Relaxed structures from a DFT study of the reaction O-Hf(C5H5)(NMe2)2* + iPrOH → O-Hf(C5H5)(NMe2)(OiPr)* + HNMe2 (co-reactant's ligand exchange; following O-H* + HfCp(NMe2)3 → O-Hf(C5H5)(NMe2)2* + HNMe2; the grafted Hf is bonded to one O of the surface) on α-cristobalite SiO2(101) with 4.9 single silanols per nm²

They can include metastable forms and reference structures, such as a clean host or a free molecule. Learned potentials proposed many of the starting structures, and made any amorphous part.

A slab (C10H33HfNO65Si32), relaxed in r2SCAN+rVV10 with the first 40 atoms held:
142
Lattice="12.8567 0 0 -2.0524 12.6918 0 0 0 30" pbc="T T F"
H 7.08 2.814 6
H 3.353 5.987 6
H -0.375 9.16 6
H 8.755 12.333 6
H 1.73 0.184 6.474
H 10.859 3.357 6.474
H 7.132 6.53 6.474
H 3.405 9.703 6.474
O 5.86 1.102 7.332
O 2.133 4.275 7.332
O 11.262 7.448 7.332
O 7.535 10.621 7.332
Si 6.589 2.542 7.355
Si 2.862 5.715 7.355
Si -0.866 8.888 7.355
Si 8.264 12.061 7.355
Si 2.254 0.294 7.843
O 9.266 0.518 7.774
Si 11.383 3.467 7.843
O 5.539 3.691 7.774
Si 7.656 6.64 7.843
O 1.812 6.864 7.774
Si 3.929 9.813 7.843
O 10.942 10.037 7.774
O 0 2.816 7.898
O 9.129 5.989 7.898
O 5.402 9.162 7.898
O 1.675 12.335 7.898
Si 5.232 0.017 8.345
O 2.383 1.84 8.29
Si 1.505 3.19 8.345
O 11.512 5.013 8.29
Si 10.634 6.363 8.345
O 7.785 8.186 8.29
Si 6.907 9.536 8.345
O 4.058 11.358 8.29
O 7.806 2.577 8.414
O 4.078 5.75 8.414
O 0.351 8.923 8.414
O 9.48 12.096 8.414
Si 10.773 11.237 8.847
Si 9.108 1.719 8.854
O 10.407 2.678 8.863
Si 5.38 4.894 8.852
O 6.681 5.849 8.863
Si 1.65 8.066 8.853
O 2.954 9.019 8.864
O -0.776 12.187 8.866
O 5.233 0.645 9.838
O 1.521 3.824 9.825
O 10.67 7.004 9.823
O 6.945 10.181 9.821
O 10.51 10.649 10.326
O 8.945 1.149 10.358
O 5.205 4.331 10.357
O 1.462 7.491 10.353
O 9.232 5.315 11.225
O 5.485 8.511 11.216
Si 4.598 0.399 11.306
O 0.113 2.134 11.27
Si 0.877 3.563 11.276
Si 10.003 6.738 11.26
Si 6.279 9.924 11.26
O 1.746 11.682 11.267
O -0.157 4.762 11.615
O 8.966 7.926 11.6
O 5.264 11.125 11.606
O 3.61 1.618 11.695
Si 11.055 10.812 11.838
Si 9.427 1.35 11.893
Si 5.687 4.547 11.889
Si 1.938 7.701 11.887
O -0.338 10.151 11.944
O 7.156 3.93 12.142
O 3.415 7.095 12.126
O 10.897 0.74 12.152
O -1.651 12.367 12.243
O 9.535 2.915 12.282
O 5.808 6.114 12.268
O 2.046 9.258 12.289
Si 1.162 10.618 12.348
O 5.782 0.388 12.41
Si 12.459 1.071 12.39
O 2.045 3.615 12.385
Si 8.706 4.293 12.374
O 11.158 6.759 12.394
Si 4.959 7.482 12.357
O 7.438 9.924 12.388
Si -0.374 5.899 12.747
Si 8.75 9.051 12.745
O 8.366 0.576 12.834
Si 3.367 2.779 12.807
O 4.638 3.783 12.844
O 0.897 6.896 12.835
O 10.033 10.033 12.83
Si 5.065 12.24 12.766
O 8.935 4.998 13.832
O 5.161 8.197 13.816
O 1.207 11.272 13.799
O -0.137 1.703 13.869
H 0.749 1.56 14.237
H 9.844 4.959 14.162
O -0.72 5.202 14.181
H 6.065 8.183 14.161
O 8.411 8.325 14.166
H 4.894 10.553 14.199
O 4.892 11.517 14.212
O 3.005 2.199 14.265
H 8.712 7.415 14.27
H 6.274 1.932 14.435
H -0.273 4.374 14.385
H 3.644 1.693 14.812
H 3.185 9.115 15.115
H -1.364 10.736 15.161
H 10.419 12.122 15.343
C 6.178 2.28 15.464
H 5.473 3.115 15.478
H 0.625 8.619 15.707
Hf 1.359 11.68 15.711
H 7.151 2.653 15.788
C -1.637 11.555 15.835
O 4.494 0.602 15.879
C 2.65 9.508 15.968
N -0.492 12.402 16.119
C 1.293 9.248 16.279
H 6.463 0.368 16.377
C 5.712 1.165 16.381
H 0.403 1.397 16.63
H 10.8 11.109 16.75
C 3.164 10.382 16.949
C 1.227 0.787 17.028
H 4.165 10.787 16.973
H 2.088 1.441 17.179
C 0.97 9.955 17.464
C 5.485 1.657 17.799
H 4.726 2.443 17.805
C 2.126 10.665 17.872
H 0.902 0.411 18.011
H 0.012 9.963 17.961
H 6.408 2.068 18.212
H 5.149 0.845 18.445
H 2.2 11.304 18.739

A slab (C10H33HfNO65Si32), relaxed in r2SCAN+rVV10 with the first 40 atoms held:
142
Lattice="12.8567 0 0 -2.0524 12.6918 0 0 0 30" pbc="T T F"
H 7.08 2.814 6
H 3.353 5.987 6
H -0.375 9.16 6
H 8.755 12.333 6
H 1.73 0.184 6.474
H 10.859 3.357 6.474
H 7.132 6.53 6.474
H 3.405 9.703 6.474
O 5.86 1.102 7.332
O 2.133 4.275 7.332
O 11.262 7.448 7.332
O 7.535 10.621 7.332
Si 6.589 2.542 7.355
Si 2.862 5.715 7.355
Si -0.866 8.888 7.355
Si 8.264 12.061 7.355
Si 2.254 0.294 7.843
O 9.266 0.518 7.774
Si 11.383 3.467 7.843
O 5.539 3.691 7.774
Si 7.656 6.64 7.843
O 1.812 6.864 7.774
Si 3.929 9.813 7.843
O 10.942 10.037 7.774
O 0 2.816 7.898
O 9.129 5.989 7.898
O 5.402 9.162 7.898
O 1.675 12.335 7.898
Si 5.232 0.017 8.345
O 2.383 1.84 8.29
Si 1.505 3.19 8.345
O 11.512 5.013 8.29
Si 10.634 6.363 8.345
O 7.785 8.186 8.29
Si 6.907 9.536 8.345
O 4.058 11.358 8.29
O 7.806 2.577 8.414
O 4.078 5.75 8.414
O 0.351 8.923 8.414
O 9.48 12.096 8.414
Si 10.776 11.237 8.848
Si 9.108 1.719 8.854
O 10.408 2.678 8.864
Si 5.379 4.893 8.854
O 6.681 5.848 8.864
Si 1.65 8.065 8.853
O 2.954 9.019 8.864
O -0.776 12.19 8.866
O 5.227 0.641 9.84
O 1.517 3.837 9.818
O 10.667 7.006 9.823
O 6.949 10.178 9.82
O 10.535 10.65 10.332
O 8.942 1.151 10.358
O 5.2 4.336 10.362
O 1.457 7.489 10.351
O 9.226 5.323 11.228
O 5.472 8.517 11.214
Si 4.593 0.409 11.311
O 0.117 2.148 11.268
Si 0.871 3.581 11.267
Si 9.997 6.747 11.26
Si 6.268 9.929 11.253
O 1.733 11.697 11.292
O -0.169 4.774 11.605
O 8.961 7.939 11.595
O 5.255 11.138 11.577
O 3.608 1.635 11.69
Si 9.421 1.354 11.894
Si 5.682 4.553 11.894
Si 1.931 7.701 11.885
Si 11.057 10.826 11.852
O -0.337 10.172 12.008
O 7.152 3.94 12.145
O 3.407 7.09 12.123
O 10.896 0.753 12.151
O -1.655 12.385 12.247
O 9.525 2.919 12.283
O 5.8 6.122 12.274
O 2.047 9.259 12.28
O 5.779 0.4 12.414
Si 12.456 1.089 12.39
O 2.049 3.65 12.364
Si 8.702 4.3 12.377
O 11.151 6.771 12.395
Si 4.947 7.488 12.356
O 7.421 9.928 12.389
Si 1.176 10.624 12.38
Si -0.384 5.906 12.744
Si 8.739 9.061 12.742
O 8.366 0.568 12.832
Si 3.355 2.797 12.797
O 0.888 6.901 12.835
O 10.015 10.052 12.827
Si 5.059 12.24 12.753
O 4.641 3.784 12.859
O 8.932 5.005 13.834
O 5.143 8.21 13.814
O 1.284 11.252 13.84
O -0.144 1.729 13.867
H 4.886 10.515 14.142
H 0.754 1.622 14.218
O 2.953 2.219 14.245
H 9.84 4.966 14.165
O -0.729 5.197 14.172
H 6.045 8.196 14.163
O 8.406 8.332 14.162
O 4.89 11.48 14.18
H 8.709 7.422 14.263
H -0.304 4.352 14.356
H 3.574 1.719 14.825
H 6.102 2.432 14.797
H -1.223 10.619 15.086
H 10.45 11.916 15.24
H 6.986 0.971 15.285
H 3.185 9.14 15.28
C 6.494 1.871 15.649
Hf 1.387 11.736 15.741
C -1.581 11.407 15.756
O 4.382 0.742 15.935
H 7.24 2.491 16.149
H 0.681 8.7 16.118
C 2.713 9.616 16.128
N -0.517 12.339 16.084
H 4.299 3.374 16.426
H 0.212 1.213 16.564
C 5.377 1.514 16.611
C 1.384 9.388 16.566
H 10.859 10.921 16.652
H 4.28 11.008 16.865
C 1.082 0.688 16.982
C 3.29 10.589 16.97
H 1.873 1.422 17.145
C 4.722 2.745 17.213
H 5.781 0.889 17.418
C 1.144 10.215 17.692
H 5.459 3.333 17.763
H 3.923 2.466 17.902
C 2.32 10.963 17.935
H 0.776 0.286 17.961
H 0.224 10.274 18.254
H 2.452 11.7 18.715

A slab (C10H33HfNO65Si32), relaxed in r2SCAN+rVV10 with the first 40 atoms held:
142
Lattice="12.8567 0 0 -2.0524 12.6918 0 0 0 30" pbc="T T F"
H 7.08 2.814 6
H 3.353 5.987 6
H -0.375 9.16 6
H 8.755 12.333 6
H 1.73 0.184 6.474
H 10.859 3.357 6.474
H 7.132 6.53 6.474
H 3.405 9.703 6.474
O 5.86 1.102 7.332
O 2.133 4.275 7.332
O 11.262 7.448 7.332
O 7.535 10.621 7.332
Si 6.589 2.542 7.355
Si 2.862 5.715 7.355
Si -0.866 8.888 7.355
Si 8.264 12.061 7.355
Si 2.254 0.294 7.843
O 9.266 0.518 7.774
Si 11.383 3.467 7.843
O 5.539 3.691 7.774
Si 7.656 6.64 7.843
O 1.812 6.864 7.774
Si 3.929 9.813 7.843
O 10.942 10.037 7.774
O 0 2.816 7.898
O 9.129 5.989 7.898
O 5.402 9.162 7.898
O 1.675 12.335 7.898
Si 5.232 0.017 8.345
O 2.383 1.84 8.29
Si 1.505 3.19 8.345
O 11.512 5.013 8.29
Si 10.634 6.363 8.345
O 7.785 8.186 8.29
Si 6.907 9.536 8.345
O 4.058 11.358 8.29
O 7.806 2.577 8.414
O 4.078 5.75 8.414
O 0.351 8.923 8.414
O 9.48 12.096 8.414
Si 10.775 11.237 8.85
Si 9.109 1.72 8.854
O 10.408 2.679 8.864
Si 5.376 4.891 8.86
O 6.681 5.845 8.864
Si 1.649 8.065 8.851
O 2.954 9.018 8.865
O -0.775 12.189 8.866
O 5.238 0.646 9.839
O 1.513 3.856 9.806
O 10.673 7.005 9.822
O 6.948 10.169 9.824
O 1.448 7.492 10.35
O 10.532 10.661 10.339
O 8.953 1.154 10.36
O 5.184 4.338 10.369
O 0.141 2.138 11.241
O 9.214 5.325 11.215
O 5.494 8.491 11.231
Si 4.604 0.393 11.306
Si 0.878 3.583 11.256
Si 9.995 6.743 11.254
Si 6.277 9.912 11.26
O 1.756 11.673 11.254
O -0.175 4.76 11.612
O 8.967 7.942 11.583
O 5.258 11.118 11.583
O 3.602 1.598 11.697
Si 9.427 1.364 11.897
Si 5.659 4.527 11.91
Si 1.922 7.695 11.883
Si 11.056 10.833 11.859
O -0.334 10.185 12.004
O 7.142 3.932 12.134
O 3.398 7.087 12.116
O 10.906 0.778 12.169
O 9.518 2.93 12.288
O 2.069 3.659 12.333
O 5.769 6.092 12.312
O 2.038 9.25 12.292
O -1.664 12.389 12.269
O 5.786 0.374 12.416
Si 12.469 1.11 12.387
Si 8.686 4.307 12.367
O 11.144 6.759 12.395
Si 4.938 7.472 12.369
O 7.434 9.928 12.392
Si 1.185 10.628 12.357
Si -0.39 5.895 12.746
Si 8.747 9.053 12.74
O 8.373 0.568 12.827
Si 3.335 2.758 12.806
O 0.88 6.894 12.834
O 10.025 10.044 12.837
Si 5.077 12.229 12.751
O 4.638 3.727 12.875
O -0.111 1.788 13.843
O 8.909 5.03 13.818
O 5.108 8.204 13.824
O 1.317 11.295 13.803
H 0.827 1.82 14.109
O 8.415 8.304 14.15
H 4.82 10.521 14.145
O 2.838 2.176 14.216
H 9.813 4.982 14.16
O -0.732 5.193 14.179
H 8.674 7.377 14.219
H 6.007 8.208 14.181
O 4.951 11.476 14.187
H -0.336 4.331 14.347
H 3.271 1.518 14.866
H 10.134 11.861 14.911
H 2.688 8.882 15.058
H 5.688 0.314 15.419
H 10.59 9.55 15.706
Hf 0.955 11.475 15.72
O -0.909 11.81 15.818
H 5.381 1.994 15.89
C 10.537 11.695 15.917
C 2.277 9.329 15.951
H 0.252 8.408 16.08
N 3.753 0.676 16.177
C 5.188 0.945 16.155
H 9.08 10.172 16.367
C 10.164 10.299 16.375
H 12.341 1.07 16.468
C 0.989 9.087 16.486
H 3.9 10.705 16.602
C 12.064 0.084 16.842
C 2.918 10.286 16.768
H 10.976 0.034 16.901
H 3.253 2.555 17.007
H 5.65 0.759 17.135
H 2.017 1.3 17.194
C 3.092 1.486 17.199
H 10.527 10.12 17.39
C 0.842 9.886 17.648
C 2.031 10.631 17.819
H 10.421 12.644 17.848
H 3.481 1.266 18.203
H -0.031 9.93 18.281
H 2.229 11.344 18.606

A slab (C10H33HfNO65Si32), relaxed in r2SCAN+rVV10 with the first 40 atoms held:
142
Lattice="12.8567 0 0 -2.0524 12.6918 0 0 0 30" pbc="T T F"
H 7.08 2.814 6
H 3.353 5.987 6
H -0.375 9.16 6
H 8.755 12.333 6
H 1.73 0.184 6.474
H 10.859 3.357 6.474
H 7.132 6.53 6.474
H 3.405 9.703 6.474
O 5.86 1.102 7.332
O 2.133 4.275 7.332
O 11.262 7.448 7.332
O 7.535 10.621 7.332
Si 6.589 2.542 7.355
Si 2.862 5.715 7.355
Si -0.866 8.888 7.355
Si 8.264 12.061 7.355
Si 2.254 0.294 7.843
O 9.266 0.518 7.774
Si 11.383 3.467 7.843
O 5.539 3.691 7.774
Si 7.656 6.64 7.843
O 1.812 6.864 7.774
Si 3.929 9.813 7.843
O 10.942 10.037 7.774
O 0 2.816 7.898
O 9.129 5.989 7.898
O 5.402 9.162 7.898
O 1.675 12.335 7.898
Si 5.232 0.017 8.345
O 2.383 1.84 8.29
Si 1.505 3.19 8.345
O 11.512 5.013 8.29
Si 10.634 6.363 8.345
O 7.785 8.186 8.29
Si 6.907 9.536 8.345
O 4.058 11.358 8.29
O 7.806 2.577 8.414
O 4.078 5.75 8.414
O 0.351 8.923 8.414
O 9.48 12.096 8.414
Si 10.775 11.239 8.848
Si 9.109 1.72 8.854
O 10.408 2.678 8.864
Si 5.376 4.892 8.859
O 6.681 5.845 8.864
Si 1.649 8.066 8.854
O 2.955 9.018 8.865
O -0.774 12.188 8.866
O 5.235 0.632 9.845
O 1.52 3.856 9.805
O 10.669 7.003 9.824
O 6.957 10.166 9.824
O 10.524 10.668 10.336
O 8.949 1.155 10.361
O 5.185 4.338 10.369
O 1.448 7.504 10.357
O 0.154 2.12 11.223
O 9.222 5.308 11.211
O 5.488 8.487 11.219
Si 4.61 0.384 11.317
Si 0.882 3.57 11.251
Si 9.996 6.73 11.257
Si 6.278 9.903 11.255
O 1.764 11.664 11.291
O -0.179 4.74 11.605
O 8.958 7.917 11.598
O 5.262 11.112 11.57
O 3.611 1.593 11.702
Si 9.429 1.356 11.897
Si 5.659 4.527 11.909
Si 1.914 7.694 11.896
Si 11.052 10.83 11.855
O -0.341 10.177 11.985
O 7.141 3.932 12.135
O 3.395 7.093 12.122
O 10.911 0.776 12.155
O 9.513 2.919 12.299
O 2.068 3.646 12.333
O 5.768 6.093 12.312
O 2.02 9.243 12.334
O -1.665 12.382 12.283
O 5.798 0.371 12.422
Si 12.473 1.107 12.38
Si 8.687 4.3 12.369
O 11.148 6.744 12.394
Si 4.937 7.474 12.364
O 7.427 9.908 12.394
Si 1.165 10.622 12.384
Si -0.391 5.871 12.744
Si 8.745 9.04 12.745
Si 5.085 12.214 12.747
O 8.384 0.549 12.828
Si 3.339 2.756 12.807
O 0.879 6.87 12.834
O 10.022 10.03 12.821
O 4.638 3.73 12.875
O -0.115 1.822 13.822
O 8.911 5.026 13.817
O 5.121 8.214 13.815
O 1.242 11.291 13.834
H 0.816 1.832 14.11
H 4.882 10.481 14.119
O 2.85 2.172 14.221
H 9.817 4.979 14.157
O -0.73 5.154 14.169
H 8.691 7.387 14.245
H 6.018 8.198 14.176
O 8.428 8.313 14.169
O 4.949 11.443 14.172
H -0.383 4.263 14.296
H 3.312 1.531 14.861
H 9.774 11.257 14.903
H 2.777 8.933 15.049
H 5.767 0.31 15.34
H 11.715 0.193 15.589
H 5.478 2.009 15.75
Hf 1.053 11.495 15.779
C 9.675 11.821 15.83
C 2.385 9.367 15.958
C 5.3 0.972 16.068
H 0.374 8.423 16.131
O -0.798 11.794 16.119
N 3.869 0.703 16.173
H 8.724 11.554 16.296
C 1.116 9.103 16.527
H 4.01 10.755 16.579
C 3.037 10.325 16.766
C 10.827 11.509 16.766
H 5.809 0.83 17.032
H 3.444 2.608 16.981
H 10.82 10.435 17
H 2.191 1.385 17.246
C 3.267 1.547 17.203
C 0.992 9.888 17.7
H -0.086 0.681 17.838
C 2.175 10.648 17.846
C 10.742 12.303 18.058
H 3.693 1.341 18.195
H 0.134 9.916 18.354
H 2.385 11.357 18.633
H 9.833 12.047 18.604
H -1.255 12.1 18.701
